Relaxed crystal structures

TiSnSe3 (Pnma), relaxed in r2SCAN+rVV10:
{"group": "Pnma", "cell": {"a": 9.383, "b": 3.713, "c": 14.115}, "sites": [["Ti", "4c", 0.155, 0.25, 0.048], ["Sn", "4c", 0.0503, 0.25, 0.6663], ["Se", "4c", 0.0157, 0.25, 0.8932], ["Se", "4c", 0.1783, 0.25, 0.4879], ["Se", "4c", 0.2555, 0.25, 0.2164]]}

Ag2HgSnSe4 (Pmn21), relaxed in r2SCAN+rVV10:
{"group": "Pmn2_1", "cell": {"a": 8.386, "b": 7.45, "c": 7.073}, "sites": [["Ag", "4b", 0.2438, 0.1794, 0], ["Hg", "2a", 0, 0.3518, 0.4695], ["Sn", "2a", 0, 0.6678, 0.9791], ["Se", "2a", 0, 0.3489, 0.8529], ["Se", "2a", 0, 0.6828, 0.3408], ["Se", "4b", 0.2554, 0.1562, 0.3665]]}

Ag2HgSnSe4 (Pmn21), relaxed in PBEsol:
{"group": "Pmn2_1", "cell": {"a": 8.426, "b": 7.388, "c": 7.017}, "sites": [["Ag", "4b", 0.2462, 0.1756, 0], ["Hg", "2a", 0, 0.3499, 0.4794], ["Sn", "2a", 0, 0.6661, 0.9846], ["Se", "2a", 0, 0.3401, 0.8623], ["Se", "2a", 0, 0.6843, 0.3513], ["Se", "4b", 0.2546, 0.1578, 0.3677]]}

Ag3Sn3Se8 (R-3m), relaxed in r2SCAN+rVV10:
{"group": "R-3m", "cell": {"a": 7.96, "c": 19.412}, "sites": [["Ag", "3a", 0, 0, 0], ["Ag", "6c", 0, 0, 0.3878], ["Sn", "9d", 0.5, 0, 0.5], ["Se", "6c", 0, 0, 0.2473], ["Se", "18h", 0.1539, 0.8461, 0.0871]]}

Ag2CdSn3Se8 (R-3m), relaxed in r2SCAN+rVV10:
{"group": "R-3m", "cell": {"a": 7.985, "c": 19.597}, "sites": [["Cd", "3a", 0, 0, 0], ["Ag", "6c", 0, 0, 0.3849], ["Sn", "9d", 0.5, 0, 0.5], ["Se", "6c", 0, 0, 0.2467], ["Se", "18h", 0.1554, 0.8446, 0.089]]}

La5SnSe4 (I4/m), relaxed in r2SCAN+rVV10:
{"group": "I4/m", "cell": {"a": 9.788, "c": 6.189}, "sites": [["La", "2a", 0, 0, 0], ["La", "8h", 0.195, 0.3982, 0], ["Sn", "2b", 0, 0, 0.5], ["Se", "8h", 0.1029, 0.6995, 0]]}

Ag2HgSnSe4 (I-4), relaxed in r2SCAN+rVV10:
{"group": "I-4", "cell": {"a": 6.1, "c": 11.916}, "sites": [["Ag", "2a", 0, 0, 0], ["Ag", "2c", 0, 0.5, 0.25], ["Hg", "2d", 0, 0.5, 0.75], ["Sn", "2b", 0, 0, 0.5], ["Se", "8g", 0.2528, 0.2592, 0.1221]]}
